Relaxed surfaces of Mg3BeCu2 (Fd-3m)

Miller indices refer to the conventional cell with roughly a = 11.3 Å. A slab's termination, or an adsorbate's site, needn't be the most stable one. Unless it was free, the lattice is the bulk crystal's, which may come from another functional.

A (111) slab (8 Be, 16 Cu and 24 Mg atoms), relaxed in r2SCAN with the first 20 atoms held:
48
Lattice="8.0064 0 0 -4.0032 6.9338 0 0 0 26.9039" pbc="T T F"
Cu -2.002 5.778 11.167
Mg 4.403 0.231 11.572
Mg 7.606 0.231 11.572
Mg 6.005 3.005 11.572
Cu 0.731 2.734 11.764
Cu 3.272 2.734 11.764
Cu 2.002 4.934 11.764
Mg 2.002 0.694 13.207
Mg -0.4 4.853 13.207
Mg 4.403 4.853 13.207
Be 2.002 3.467 13.697
Mg -0.4 2.08 14.188
Mg 4.403 2.08 14.188
Mg 2.002 6.24 14.188
Cu 2.002 2 15.63
Cu 0.731 4.2 15.63
Cu 3.272 4.2 15.63
Mg -2.002 3.929 15.822
Mg -3.603 6.703 15.822
Mg -0.4 6.703 15.822
Be -2.002 5.778 7.634
Mg 2.002 1.507 7.752
Mg 0.304 4.447 7.752
Mg 3.699 4.447 7.752
Cu -2.002 4.255 9.163
Cu -3.321 6.54 9.163
Cu -0.682 6.54 9.163
Mg -0.438 2.059 9.293
Mg 4.441 2.059 9.293
Mg 2.002 6.284 9.293
Cu 2.002 3.467 9.642
Be 2.002 1.157 10.47
Be 0.001 4.622 10.47
Be 4.002 4.622 10.47
Cu 6.005 1.156 16.173
Be 0 2.311 16.919
Be 4.004 2.311 16.919
Be 2.002 5.778 16.919
Cu 2.002 3.467 17.756
Mg 2.002 0.652 18.126
Mg -0.436 4.874 18.126
Mg 4.44 4.874 18.126
Cu 4.734 0.422 18.189
Cu 7.276 0.422 18.189
Cu 6.005 2.623 18.189
Mg 0.23 2.444 19.618
Mg 3.773 2.444 19.618
Mg 2.002 5.513 19.618

A (111) slab (16 Be, 32 Cu and 48 Mg atoms), relaxed in r2SCAN:
96
Lattice="8.0064 0 0 0 13.8675 0 0 0 27.3944" pbc="T T F"
Be 2.002 5.776 7.632
Mg 4.31 4.441 7.74
Mg 7.7 4.441 7.74
Mg 2.002 8.45 7.735
Mg 6.005 1.404 7.774
Mg 0.217 11.43 7.775
Mg 3.786 11.43 7.775
Cu 2.002 4.25 9.164
Cu 0.681 6.544 9.161
Cu 3.322 6.544 9.161
Cu 6.005 11.244 9.223
Cu 4.73 13.443 9.22
Cu 7.279 13.443 9.22
Mg 0.434 2.037 9.284
Mg 3.569 2.037 9.284
Mg 6.005 6.286 9.287
Mg 4.451 9.012 9.285
Mg 7.559 9.012 9.285
Mg 2.002 13.214 9.283
Cu 6.005 3.467 9.633
Cu 2.002 10.4 9.632
Be 6.005 1.139 10.489
Be 0 4.619 10.465
Be 4.004 4.619 10.465
Be 2.002 8.101 10.46
Be 4.008 11.562 10.488
Be 8.001 11.562 10.488
Cu 2.002 5.779 11.158
Cu 6.005 12.707 11.237
Mg 0.417 0.234 11.612
Mg 3.586 0.234 11.612
Mg 2.002 2.982 11.593
Mg 4.423 7.179 11.595
Mg 7.587 7.179 11.595
Mg 6.005 9.922 11.618
Cu 4.741 2.732 11.758
Cu 7.269 2.732 11.758
Cu 6.005 4.922 11.764
Cu 0.738 9.676 11.767
Cu 3.266 9.676 11.767
Cu 2.002 11.862 11.759
Mg 6.005 0.688 13.222
Mg 0.407 4.859 13.204
Mg 3.596 4.859 13.204
Mg 2.002 7.617 13.213
Mg 4.412 11.786 13.228
Mg 7.597 11.786 13.228
Be 6.005 3.471 13.695
Be 2.002 10.397 13.7
Mg 0.409 2.081 14.167
Mg 3.594 2.081 14.167
Mg 6.005 6.25 14.182
Mg 4.411 9.008 14.19
Mg 7.599 9.008 14.19
Mg 2.002 13.18 14.173
Cu 6.005 2.005 15.635
Cu 4.741 4.192 15.627
Cu 7.269 4.192 15.627
Cu 2.002 8.945 15.631
Cu 0.738 11.136 15.636
Cu 3.265 11.136 15.636
Mg 2.002 3.945 15.777
Mg 0.42 6.688 15.799
Mg 3.584 6.688 15.799
Mg 6.005 10.885 15.802
Mg 4.42 13.633 15.782
Mg 7.589 13.633 15.782
Cu 2.002 1.16 16.158
Cu 6.005 8.088 16.236
Be 0.005 2.305 16.906
Be 3.998 2.305 16.906
Be 6.005 5.767 16.934
Be 0 9.249 16.929
Be 4.003 9.249 16.929
Be 2.002 12.728 16.906
Cu 6.005 3.467 17.762
Cu 2.002 10.4 17.761
Mg 6.005 0.653 18.111
Mg 0.448 4.856 18.109
Mg 3.555 4.856 18.109
Mg 2.002 7.582 18.108
Mg 4.438 11.83 18.111
Mg 7.572 11.83 18.111
Cu 0.727 0.424 18.175
Cu 3.276 0.424 18.175
Cu 2.002 2.624 18.172
Cu 4.685 7.323 18.233
Cu 7.325 7.323 18.233
Cu 6.005 9.617 18.231
Mg 4.22 2.437 19.62
Mg 7.789 2.437 19.62
Mg 2.002 12.463 19.62
Mg 6.005 5.418 19.659
Mg 0.306 9.427 19.655
Mg 3.697 9.427 19.655
Be 6.005 8.092 19.763

A (110) slab (12 Be, 24 Cu and 36 Mg atoms), relaxed in r2SCAN with the first 24 atoms held:
72
Lattice="8.0064 0 0 0 11.3228 0 0 0 25.0594" pbc="T T F"
Cu 6.005 0.517 11.163
Cu 2.002 10.806 11.163
Mg 0.4 4.246 11.495
Mg 3.603 4.246 11.495
Mg 4.403 7.077 11.495
Mg 7.606 7.077 11.495
Be 6.005 2.831 11.895
Be 2.002 8.492 11.895
Mg 0.4 1.415 12.295
Mg 3.603 1.415 12.295
Mg 4.403 9.907 12.295
Mg 7.606 9.907 12.295
Cu 6.005 5.144 12.626
Cu 2.002 6.179 12.626
Mg 6.005 0.85 13.896
Cu 4.735 3.348 13.896
Cu 7.275 3.348 13.896
Mg 2.002 3.68 13.896
Be 0 5.661 13.896
Be 4.003 5.661 13.896
Mg 6.005 7.642 13.896
Cu 0.731 7.975 13.896
Cu 3.272 7.975 13.896
Mg 2.002 10.473 13.896
Cu 6.005 4.938 7.411
Cu 2.002 6.384 7.411
Mg 0.332 1.402 7.546
Mg 3.671 1.402 7.546
Mg 4.335 9.921 7.546
Mg 7.674 9.921 7.546
Be 6.005 2.808 8.084
Be 2.002 8.515 8.084
Mg 0.458 4.244 8.211
Mg 3.545 4.244 8.211
Mg 4.461 7.078 8.211
Mg 7.548 7.078 8.211
Cu 6.005 0.508 8.599
Cu 2.002 10.815 8.599
Be 0 0 9.921
Be 4.003 0 9.921
Mg 2.002 1.994 9.885
Cu 4.726 2.316 9.935
Cu 7.284 2.316 9.935
Mg 6.005 4.827 9.947
Mg 2.002 6.495 9.947
Cu 0.722 9.006 9.935
Cu 3.281 9.006 9.935
Mg 6.005 9.329 9.885
Cu 6.005 5.136 15.17
Cu 2.002 6.187 15.17
Mg 0.457 1.44 15.395
Mg 3.546 1.44 15.395
Mg 4.461 9.883 15.395
Mg 7.549 9.883 15.395
Be 6.005 2.814 15.82
Be 2.002 8.509 15.82
Mg 0.449 4.256 16.349
Mg 3.554 4.256 16.349
Mg 4.452 7.066 16.349
Mg 7.557 7.066 16.349
Cu 6.005 0.438 16.594
Cu 2.002 10.885 16.594
Be 0 0 17.565
Be 4.003 0 17.565
Cu 4.728 2.213 17.647
Cu 7.282 2.213 17.647
Cu 0.725 9.11 17.647
Cu 3.278 9.11 17.647
Mg 6.005 4.625 17.882
Mg 2.002 6.698 17.882
Mg 2.002 1.908 17.98
Mg 6.005 9.415 17.98

A (211) slab (20 Be, 40 Cu and 60 Mg atoms), relaxed in r2SCAN with the first 50 atoms held:
120
Lattice="8.0064 0 0 0 19.6116 0 0 0 27.2629" pbc="T T F"
Mg 2.002 6.047 11.321
Mg 2.002 10.95 11.321
Be 2.002 3.269 11.783
Cu 6.005 9.067 11.783
Be 6.005 13.074 11.783
Cu 6.005 17.082 11.783
Mg 2.002 0.491 12.244
Mg 2.002 15.199 12.244
Cu 4.735 15.007 12.516
Cu 7.275 15.007 12.516
Cu 2.002 8.47 12.627
Mg 4.403 2.125 12.707
Mg 7.606 2.125 12.707
Mg 4.403 7.028 12.707
Mg 7.606 7.028 12.707
Be 0 9.806 12.938
Be 4.003 9.806 12.938
Cu 6.005 11.142 13.249
Mg 0.4 12.584 13.169
Mg 3.603 12.584 13.169
Mg 0.4 17.487 13.169
Mg 3.603 17.487 13.169
Cu 0.731 4.604 13.36
Cu 3.272 4.604 13.36
Mg 6.005 4.412 13.632
Mg 6.005 19.121 13.632
Cu 2.002 2.53 14.094
Be 2.002 6.537 14.094
Cu 2.002 10.544 14.094
Be 6.005 16.343 14.094
Mg 6.005 8.662 14.556
Mg 6.005 13.565 14.556
Cu 0.731 8.47 14.827
Cu 3.272 8.47 14.827
Cu 6.005 1.933 14.938
Mg 0.4 0.491 15.018
Mg 3.603 0.491 15.018
Mg 0.4 15.199 15.018
Mg 3.603 15.199 15.018
Be 0 3.269 15.249
Be 4.003 3.269 15.249
Mg 4.403 6.047 15.48
Mg 7.606 6.047 15.48
Mg 4.403 10.95 15.48
Mg 7.606 10.95 15.48
Cu 2.002 4.604 15.56
Cu 4.735 17.679 15.672
Cu 7.275 17.679 15.672
Mg 2.002 12.584 15.943
Mg 2.002 17.487 15.943
Cu 6.005 2.502 7.499
Mg 4.254 0.472 7.943
Mg 7.756 0.472 7.943
Cu 2.002 1.986 8.173
Mg 4.263 15.34 8.171
Mg 7.747 15.34 8.171
Mg 0.411 5.859 8.45
Mg 3.592 5.859 8.45
Be 4.052 3.183 8.49
Be 7.958 3.183 8.49
Cu 6.005 4.548 8.726
Mg 6.005 17.597 8.895
Cu 0.743 17.723 8.886
Cu 3.26 17.723 8.886
Mg 6.005 12.493 9.098
Cu 2.002 4.003 9.494
Be 2.002 19.609 9.471
Cu 2.002 15.642 9.573
Be 6.005 9.89 9.795
Mg 6.005 7.011 9.892
Mg 6.005 2.01 10.032
Cu 0.72 1.913 10.275
Cu 3.283 1.913 10.275
Mg 0.411 8.708 10.3
Mg 3.593 8.708 10.3
Cu 6.005 14.989 10.273
Mg 0.445 13.536 10.371
Mg 3.558 13.536 10.371
Be 0.008 16.364 10.655
Be 3.996 16.364 10.655
Mg 4.427 4.425 10.898
Mg 7.583 4.425 10.898
Mg 4.417 19.129 10.865
Mg 7.592 19.129 10.865
Cu 2.002 17.709 11.028
Cu 4.698 11.158 11.06
Cu 7.312 11.158 11.06
Cu 6.005 4.04 16.306
Be 6.005 0.011 16.357
Be 2.002 9.772 16.419
Cu 6.005 15.618 16.465
Mg 2.002 2.083 16.886
Mg 2.002 6.98 16.886
Cu 4.705 1.919 17.12
Cu 7.305 1.919 17.12
Cu 2.002 14.988 17.141
Mg 4.413 8.671 17.404
Mg 7.597 8.671 17.404
Mg 4.433 13.533 17.369
Mg 7.576 13.533 17.369
Be 0.007 16.345 17.516
Be 3.996 16.345 17.516
Mg 0.395 4.334 17.801
Mg 3.608 4.334 17.801
Mg 0.435 19.148 17.819
Mg 3.568 19.148 17.819
Cu 0.783 11.167 17.856
Cu 3.22 11.167 17.856
Cu 6.005 17.753 17.879
Mg 6.005 6.107 18.15
Be 6.005 3.254 18.333
Mg 6.005 11.124 18.27
Be 2.002 13.091 18.521
Cu 2.002 17.073 18.624
Mg 6.005 0.617 19.075
Cu 0.752 14.987 19.248
Cu 3.251 14.987 19.248
Mg 6.005 15.056 19.321
Mg 4.321 17.337 20.018
Mg 7.689 17.337 20.018

A (311) slab (12 Be, 24 Cu and 36 Mg atoms), relaxed in r2SCAN with the first 30 atoms held:
72
Lattice="8.0064 0 0 -4.0032 13.2771 0 0 0 24.4616" pbc="T T F"
Mg 2.002 7.604 10.403
Cu 6.005 4.549 10.474
Mg -0.4 9.294 10.574
Mg 4.403 9.294 10.574
Cu 0.731 11.85 10.786
Cu 3.272 11.85 10.786
Mg -2.002 11.708 11.086
Be 6.005 0.604 11.171
Mg 2.002 2.776 11.256
Cu -0.731 2.635 11.557
Cu 4.735 2.635 11.557
Mg 0.4 5.19 11.769
Mg 3.603 5.19 11.769
Mg -2.002 6.88 11.94
Cu 2.002 9.935 11.869
Mg 0.4 0.362 12.622
Mg 3.603 0.362 12.622
Cu -2.002 9.494 12.804
Be 6.005 4.225 12.878
Be 0 10.863 12.878
Be 4.003 10.863 12.878
Cu 2.002 12.233 12.952
Mg 0.4 8.087 13.134
Mg 3.603 8.087 13.134
Mg 6.005 1.569 13.817
Cu -2.002 11.792 13.888
Mg 0.4 3.259 13.988
Mg 3.603 3.259 13.988
Cu -0.731 5.815 14.2
Cu 4.735 5.815 14.2
Mg -0.3 2.139 7.209
Mg 4.303 2.139 7.209
Mg 6.005 4.495 7.568
Cu 0.747 4.646 7.569
Cu 3.257 4.646 7.569
Be 2.002 6.646 7.946
Mg -2.002 8.685 7.854
Cu 0.784 8.665 8.269
Cu 3.219 8.665 8.269
Mg -0.403 11.211 8.303
Mg 4.406 11.211 8.303
Mg 2.002 12.956 8.532
Cu 2.002 2.734 8.558
Mg -0.439 6.427 9.155
Mg 4.442 6.427 9.155
Cu 6.005 2.242 9.42
Be 0.006 3.621 9.502
Be 3.998 3.621 9.502
Be 2.002 10.278 9.461
Cu 2.002 5.047 9.643
Mg 0.436 0.804 9.691
Mg 3.567 0.804 9.691
Mg 2.002 5.736 14.392
Be -2.002 7.847 14.55
Mg 2.002 9.963 14.733
Cu -0.683 9.875 14.956
Cu 4.687 9.875 14.956
Cu 6.005 3.939 15.317
Mg 0.416 12.399 15.292
Mg 3.588 12.399 15.292
Mg 2.002 0.861 15.385
Be -2.002 11.376 15.985
Cu 2.002 3.452 16.129
Mg 0.392 7.573 16.142
Mg 3.611 7.573 16.142
Be 0.015 4.871 16.162
Be 3.988 4.871 16.162
Cu 6.005 6.263 16.301
Mg -0.416 2.23 16.627
Mg 4.419 2.23 16.627
Cu 2.002 5.645 17.007
Mg -2.002 8.958 17.047
